Relaxed crystal structures

Er3AsS2 (Immm), relaxed in r2SCAN:
{"group": "Immm", "cell": {"a": 3.932, "b": 5.551, "c": 11.737}, "sites": [["Er", "2a", 0, 0, 0], ["Er", "4i", 0, 0, 0.332], ["As", "2d", 0.5, 0, 0.5], ["S", "4j", 0.5, 0, 0.1662]]}

Er3AsS2 (P-3m1), relaxed in r2SCAN:
{"group": "P-3m1", "cell": {"a": 3.931, "c": 9.557}, "sites": [["Er", "1b", 0, 0, 0.5], ["Er", "2d", "1/3", "2/3", 0.8291], ["As", "1a", 0, 0, 0], ["S", "2d", "1/3", "2/3", 0.3387]]}
